Trigonal La8As5S3 from first principles

The starting structure is a guess, made by putting other elements into another crystal's structure, and relaxing or resizing it with learned potentials.

Structure relaxed by r2SCAN in our DFT code. Relaxed separately: the hybrid HSE06 (our DFT code) and PBEsol (our DFT code).

Computing times, on virtual CPUs of a shared AMD EPYC server
Method | k-points | One run
r2SCAN (our DFT code) | 4×4×4 | 87 s on 1 CPU
PBEsol (our DFT code) | 4×4×4 | 44 s on 1 CPU
r2SCAN+D3(BJ)-ATM (our DFT code) | 4×4×4 | 49 s on 1 CPU
r2SCAN-L (VASP) | 4×4×4 | not given
MS1 (VASP) | 4×4×4 | not given
HSE06 (our DFT code) | 4×4×4 | 45 s on 8 CPUs
One run is the wall time to compute the 16-atom cell from scratch, at fixed geometry with those k-points, plus any analysis of its bands, orbitals and charges, which differs between methods.

The formation energy's elemental references include the S8 molecule. HSE06 tends to make a metal's bands too wide and its moments too large, so a GGA is often nearer to measurement. The density of states is a broadened average over interpolated bands, and can be 20% or more from the value at the Fermi level itself.

data_La8As5S3
_symmetry_space_group_name_H-M 'R-3m'
_symmetry_Int_Tables_number 166
_cell_length_a 8.619
_cell_length_b 8.619
_cell_length_c 21.046
_cell_angle_alpha 90
_cell_angle_beta 90
_cell_angle_gamma 120
loop_
_atom_site_label
_atom_site_fract_x
_atom_site_fract_y
_atom_site_fract_z
S1 0 0.5 0
As1 0 0 0
As2 0 0 0.5
As3 0 0.5 0.5
La1 0 0 0.2499
La2 0.1668 0.3336 0.0832

Property | Method and value
Formation energy (eV/atom) | r2SCAN gives −2.109, HSE06 gives −2.059, PBEsol gives −1.831
Volume per atom (Å³) | r2SCAN gives 28.21, HSE06 gives 27.89, PBEsol gives 27.04
Bulk modulus (GPa) | r2SCAN gives 74, HSE06 gives 75, PBEsol gives 77
Density of states within 0.4 eV of E_F (states/eV per atom) | r2SCAN gives 0.34, HSE06 gives 0.28, PBEsol gives 0.35
Shear modulus (GPa) | r2SCAN gives 44, HSE06 gives 46, PBEsol gives 44
Debye temperature from elasticity (K) | r2SCAN gives 299, HSE06 gives 305, PBEsol gives 297

It has no band gap in r2SCAN. It has none in HSE06 either.

At 0 K, the machine-learned potential MACE-MPA-0 finds no imaginary vibration at the zone centre.